Relaxed crystal structures

Hg2MnF6 (C2/m), relaxed in r2SCAN+U+rVV10:
{"group": "C2/m", "cell": {"a": 17.686, "b": 3.883, "c": 4.007, "beta": 91.67}, "sites": [["Hg", "4i", 0.3264, 0, 0.761], ["Mn", "2a", 0, 0, 0], ["F", "2b", 0, 0.5, 0], ["F", "2c", 0, 0, 0.5], ["F", "4i", 0.1191, 0, 0.038], ["F", "4i", 0.2677, 0, 0.2665]]}

Hg2MnF6 (P-1), relaxed in r2SCAN+U+rVV10:
{"group": "P-1", "cell": {"a": 4.825, "b": 5.75, "c": 6.121, "alpha": 84.34, "beta": 52.3, "gamma": 86.29}, "sites": [["Mn", "1a", 0, 0, 0], ["Hg", "2i", 1.1115, 0.6486, 0.5688], ["F", "2i", 0.1367, 0.9736, 0.2182], ["F", "2i", 0.6403, 0.1818, 0.2574], ["F", "2i", 0.2565, 0.2647, 0.8317]]}

Hg2MnF6 (P21/c), relaxed in r2SCAN+U+rVV10:
{"group": "P2_1/c", "cell": {"a": 5.83, "b": 3.752, "c": 11.676, "beta": 120.01}, "sites": [["Mn", "2a", 0, 0, 0], ["Hg", "4e", 0.6665, 0.2568, 0.1665], ["F", "4e", 0.362, 0.754, 0.0398], ["F", "4e", 0.7177, 0.7532, 0.8192], ["F", "4e", 0.92, 0.7584, 0.1415]]}

Hg2MnF6 (P2/c), relaxed in r2SCAN+U+rVV10:
{"group": "P2/c", "cell": {"a": 7.689, "b": 5.453, "c": 12.073, "beta": 108.13}, "sites": [["Mn", "4g", 0.3221, 0.2489, 0.4113], ["Hg", "2e", 0, 0.7441, 0.25], ["Hg", "2f", 0.5, 0.7295, 0.25], ["Hg", "4g", 0.1746, 0.2373, 0.0822], ["F", "4g", 0.1073, 0.4838, 0.4256], ["F", "4g", 0.5575, 0.4407, 0.41], ["F", "4g", 0.2701, 1.0088, 0.264], ["F", "4g", 0.3994, 0.0622, 0.5698], ["F", "4g", 0.0744, 0.0041, 0.4088], ["F", "4g", 0.2383, 0.4916, 0.2473]]}

Hg2MnF6 (P-1), relaxed in r2SCAN+U+rVV10:
{"group": "P-1", "cell": {"a": 7.801, "b": 5.06, "c": 7.373, "alpha": 97.04, "beta": 64.27, "gamma": 86.58}, "sites": [["Mn", "1a", 0, 0, 0], ["Mn", "1d", 0.5, 0, 0], ["Hg", "2i", 0.1483, 0.5358, 0.2177], ["Hg", "2i", 0.3706, 0.1832, 0.5238], ["F", "2i", 0.2554, 0.1679, -0.0316], ["F", "2i", 0.8637, 0.3359, 0.0916], ["F", "2i", 0.9567, 0.9518, 0.2639], ["F", "2i", 0.4717, 0.33, 0.1518], ["F", "2i", 0.3228, 0.8864, 0.2335], ["F", "2i", 0.1582, 0.482, 0.5282]]}

Hg2MnF6 (P-1), relaxed in r2SCAN+U+rVV10:
{"group": "P-1", "cell": {"a": 5.731, "b": 5.621, "c": 9.624, "alpha": 78.7, "beta": 94.75, "gamma": 122.09}, "sites": [["Mn", "2i", 0.0696, 0.9691, 0.2159], ["Hg", "2i", 0.7246, 0.3094, 0.1251], ["Hg", "2i", 0.3087, 0.516, 0.435], ["F", "2i", 0.4082, 0.1663, 0.3016], ["F", "2i", 0.7359, 0.7384, 0.1404], ["F", "2i", 0.895, 0.0394, 0.3393], ["F", "2i", 0.2777, 0.9284, 0.0916], ["F", "2i", 0.992, 0.5749, 0.3374], ["F", "2i", 0.1305, 0.3667, 0.0936]]}

MnF2 (Pbcn), relaxed in r2SCAN+U+rVV10:
{"group": "Pbcn", "cell": {"a": 4.961, "b": 5.761, "c": 5.344}, "sites": [["Mn", "4c", 0, 0.1757, 0.25], ["F", "8d", 0.2694, 0.3997, 0.4244]]}

Hg2MnF6 (Pca21), relaxed in r2SCAN+U+rVV10:
{"group": "Pca2_1", "cell": {"a": 5.563, "b": 32.162, "c": 5.466}, "sites": [["Mn", "4a", 0.4284, 0.0387, 0.25], ["Mn", "4a", 0.9361, 0.1166, 0.2542], ["Hg", "4a", 0.4898, 0.1996, 0.1905], ["Hg", "4a", -0.0028, 0.2853, 0.1916], ["Hg", "4a", 0.499, 0.3712, 0.1913], ["Hg", "4a", -0.0003, 0.4571, 0.1914], ["F", "4a", 0.1507, 0.003, 0.4294], ["F", "4a", 0.1494, 0.0741, 0.0718], ["F", "4a", 0.6491, 0.0815, 0.079], ["F", "4a", 0.1799, 0.1586, 0.3863], ["F", "4a", 0.6867, 0.1546, 0.4619], ["F", "4a", 0.2415, 0.2434, -0.0482], ["F", "4a", 0.7425, 0.2401, -0.0728], ["F", "4a", 0.2535, 0.3286, 0.4433], ["F", "4a", 0.7536, 0.3274, 0.4393], ["F", "4a", 0.2505, 0.4146, -0.0597], ["F", "4a", 0.7505, 0.4134, -0.0575], ["F", "4a", 0.2494, 0.5004, 0.4414]]}

HgMnF5 (C2/c), relaxed in r2SCAN+U+rVV10:
{"group": "C2/c", "cell": {"a": 8.404, "b": 6.216, "c": 8.085, "beta": 113.09}, "sites": [["Mn", "4a", 0, 0, 0], ["Hg", "4e", 0, 0.5458, 0.25], ["F", "4e", 0, 0.9133, 0.25], ["F", "8f", 0.0515, 0.2915, 0.0547], ["F", "8f", 0.2321, 0.9357, 0.0875]]}

Hg2MnF6 (C2/c), relaxed in r2SCAN+U+rVV10:
{"group": "C2/c", "cell": {"a": 16.285, "b": 5.497, "c": 5.464, "beta": 94.19}, "sites": [["Mn", "4e", 0, 0.2026, 0.25], ["Hg", "8f", 0.1647, 0.7407, 0.2336], ["F", "8f", 0.083, 0.4421, 0.4195], ["F", "8f", 0.0763, 0.9484, 0.4884], ["F", "8f", 0.2545, 0.5, 0.0164]]}

Hg2MnF6 (C2/c), relaxed in r2SCAN+U+rVV10:
{"group": "C2/c", "cell": {"a": 26.657, "b": 4.953, "c": 7.782, "beta": 101.6}, "sites": [["Hg", "8f", 0.045, 0.0905, 0.0079], ["Hg", "8f", 0.2083, 0.0112, 0.0796], ["Mn", "8f", 0.1237, 0.4931, 0.2865], ["F", "8f", 0.06, 0.3684, 0.7067], ["F", "8f", 0.0942, 0.1817, 0.3454], ["F", "8f", 0.123, 0.303, 0.033], ["F", "8f", 0.1534, 0.1969, 0.7146], ["F", "8f", 0.1876, 0.34, 0.3681], ["F", "8f", 0.248, 0.4216, 0.1352]]}

Hg2MnF6 (P21/c), relaxed in r2SCAN+U+rVV10:
{"group": "P2_1/c", "cell": {"a": 8.654, "b": 5.486, "c": 5.428, "beta": 109.53}, "sites": [["Mn", "2a", 0, 0, 0], ["Hg", "4e", 0.3303, 0.4933, 0.1754], ["F", "4e", 0.0924, 0.8293, 0.3702], ["F", "4e", 0.2269, 0.1326, 1.0264], ["F", "4e", 0.5314, 0.2436, 0.5147]]}

Hg2MnF6 (P-1), relaxed in r2SCAN+U+rVV10:
{"group": "P-1", "cell": {"a": 17.426, "b": 5.463, "c": 5.433, "alpha": 92.14, "beta": 94.29, "gamma": 97.35}, "sites": [["Hg", "1a", 0, 0, 0], ["Hg", "1g", 0, 0.5, 0.5], ["Hg", "2i", 0.1626, 0.567, 0.0484], ["Hg", "2i", 0.1636, 0.0713, 0.556], ["Hg", "2i", 0.4682, 0.686, 0.0568], ["Mn", "2i", 0.3177, 0.1403, 0.0701], ["Mn", "2i", 0.3107, 0.6375, 0.5691], ["F", "2i", 0.0738, 0.2698, 0.2606], ["F", "2i", 0.0698, 0.283, 0.7528], ["F", "2i", 0.0921, 0.7844, 0.2759], ["F", "2i", 0.0931, 0.788, 0.7782], ["F", "2i", 0.2621, 0.9276, 0.3531], ["F", "2i", 0.2709, 0.7981, 0.8496], ["F", "2i", 0.3361, 0.3422, 0.7632], ["F", "2i", 0.3368, 0.4876, 0.2711], ["F", "2i", 0.2038, 0.2106, 0.9834], ["F", "2i", 0.4204, 0.0133, 0.1497], ["F", "2i", 0.2087, 0.48, 0.4975], ["F", "2i", 0.4045, 0.8101, 0.6357]]}
